Relaxed structures from a DFT study of an adlayer of atomic P on Ru/Si-terminated CsCl-type RuSi(110)

They can include metastable forms and reference structures, such as a clean host or a free molecule. Learned potentials proposed many of the starting structures, and made any amorphous part.

A slab (P16Ru32Si32), relaxed in rev-vdW-DF2 with the first 32 atoms held:
80
Lattice="10.1525 0 0 -3.3842 9.5719 0 0 0 22.5" pbc="T T F"
Ru 0.846 1.196 6
Si 3.384 1.196 6
Ru 5.922 1.196 6
Si 8.46 1.196 6
Si 0 3.59 6
Ru 2.538 3.59 6
Si 5.076 3.59 6
Ru 7.614 3.59 6
Ru -0.846 5.982 6
Si 1.692 5.982 6
Ru 4.23 5.982 6
Si 6.768 5.982 6
Si -1.692 8.375 6
Ru 0.846 8.375 6
Si 3.384 8.375 6
Ru 5.922 8.375 6
Si 0 0 8.072
Ru 2.538 0 8.072
Si 5.076 0 8.072
Ru 7.614 0 8.072
Ru -0.846 2.393 8.072
Si 1.692 2.393 8.072
Ru 4.23 2.393 8.072
Si 6.768 2.393 8.072
Si -1.692 4.786 8.072
Ru 0.846 4.786 8.072
Si 3.384 4.786 8.072
Ru 5.922 4.786 8.072
Ru -2.538 7.179 8.072
Si 0 7.179 8.072
Ru 2.538 7.179 8.072
Si 5.076 7.179 8.072
Ru 5.94 1.212 10.079
Ru 2.514 3.57 10.066
Ru 4.249 5.998 10.079
Ru 0.822 8.355 10.066
Ru 0.854 1.185 10.155
Si 3.43 1.173 10.165
Si 8.455 1.192 10.184
Si 0.009 3.595 10.155
Si 5.03 3.613 10.173
Ru 7.614 3.59 10.197
Ru -0.838 5.971 10.155
Si 1.738 5.959 10.165
Si 6.763 5.978 10.183
Si -1.683 8.381 10.155
Si 3.338 8.399 10.174
Ru 5.922 8.376 10.197
Si 6.698 2.301 12.136
Si 1.679 2.452 12.125
Si 5.004 7.088 12.136
Si -0.015 7.238 12.124
Si 0.054 0.017 12.159
Ru 4.192 2.435 12.159
Si -1.638 4.803 12.158
Ru 0.929 4.762 12.224
Ru 2.5 7.221 12.158
Ru -0.762 9.548 12.224
Ru 7.575 0.024 12.266
Ru -0.815 2.36 12.29
Ru 5.884 4.809 12.266
Ru -2.508 7.147 12.291
Si 5.109 0.065 12.81
Si 3.418 4.851 12.809
P 2.238 1.498 14.262
P 6.551 3.322 14.267
P 0.545 6.284 14.263
P 4.86 8.108 14.267
P 8.779 3.633 14.376
P 7.087 8.418 14.379
P 7.513 0.563 14.598
P 9.536 1.606 14.6
P 4.138 2.59 14.595
P 1.123 4.24 14.596
P 5.82 5.348 14.597
P 7.843 6.392 14.599
P 2.446 7.375 14.592
P -0.568 9.026 14.596
P 3.317 4.649 15.185
P 1.625 9.435 15.185

A slab (P16Ru32Si32), relaxed in rev-vdW-DF2 with the first 32 atoms held:
80
Lattice="10.1525 0 0 -3.3842 9.5719 0 0 0 22.5" pbc="T T F"
Ru 0.846 1.196 6
Si 3.384 1.196 6
Ru 5.922 1.196 6
Si 8.46 1.196 6
Si 0 3.59 6
Ru 2.538 3.59 6
Si 5.076 3.59 6
Ru 7.614 3.59 6
Ru -0.846 5.982 6
Si 1.692 5.982 6
Ru 4.23 5.982 6
Si 6.768 5.982 6
Si -1.692 8.375 6
Ru 0.846 8.375 6
Si 3.384 8.375 6
Ru 5.922 8.375 6
Si 0 0 8.072
Ru 2.538 0 8.072
Si 5.076 0 8.072
Ru 7.614 0 8.072
Ru -0.846 2.393 8.072
Si 1.692 2.393 8.072
Ru 4.23 2.393 8.072
Si 6.768 2.393 8.072
Si -1.692 4.786 8.072
Ru 0.846 4.786 8.072
Si 3.384 4.786 8.072
Ru 5.922 4.786 8.072
Ru -2.538 7.179 8.072
Si 0 7.179 8.072
Ru 2.538 7.179 8.072
Si 5.076 7.179 8.072
Si 3.399 1.212 10.141
Ru 5.913 1.206 10.134
Ru 2.511 3.566 10.067
Ru 7.588 3.577 10.086
Ru -0.841 6.004 10.086
Ru 4.235 6.009 10.093
Ru 0.845 1.185 10.163
Si 8.474 1.203 10.158
Si -0.035 3.617 10.16
Si 5.038 3.63 10.156
Si 1.725 5.933 10.171
Si 6.795 5.933 10.183
Si -1.679 8.362 10.172
Ru 0.854 8.379 10.194
Si 3.381 8.367 10.171
Ru 5.937 8.372 10.201
Si 5.107 0.073 12.146
Si 1.789 2.37 12.117
Si 6.855 2.377 12.102
Si -0.01 7.072 12.124
Si 5.034 7.124 12.13
Si 0.073 -0.001 12.16
Ru 9.262 2.449 12.212
Ru 4.191 2.472 12.19
Ru 0.863 4.755 12.171
Ru 5.895 4.78 12.222
Ru 2.544 0.005 12.306
Ru 7.554 0.018 12.266
Ru -2.465 7.113 12.269
Ru 2.569 7.141 12.275
Si 3.359 4.813 12.808
Si 8.448 4.751 12.776
P 9.062 0.053 14.242
P 0.842 2.805 14.218
P 5.913 2.86 14.151
P 6.21 7.261 14.302
P 1.094 7.378 14.312
P 0.646 9.561 14.363
P -1.774 7.165 14.524
P 8.962 2.28 14.648
P 3.807 2.573 14.595
P 0.663 4.989 14.567
P 3.244 7.305 14.572
P 3.539 9.542 14.64
P 5.719 5.046 14.665
P -1.476 9.475 14.654
P 3.539 4.821 15.211
P -1.496 4.968 15.201
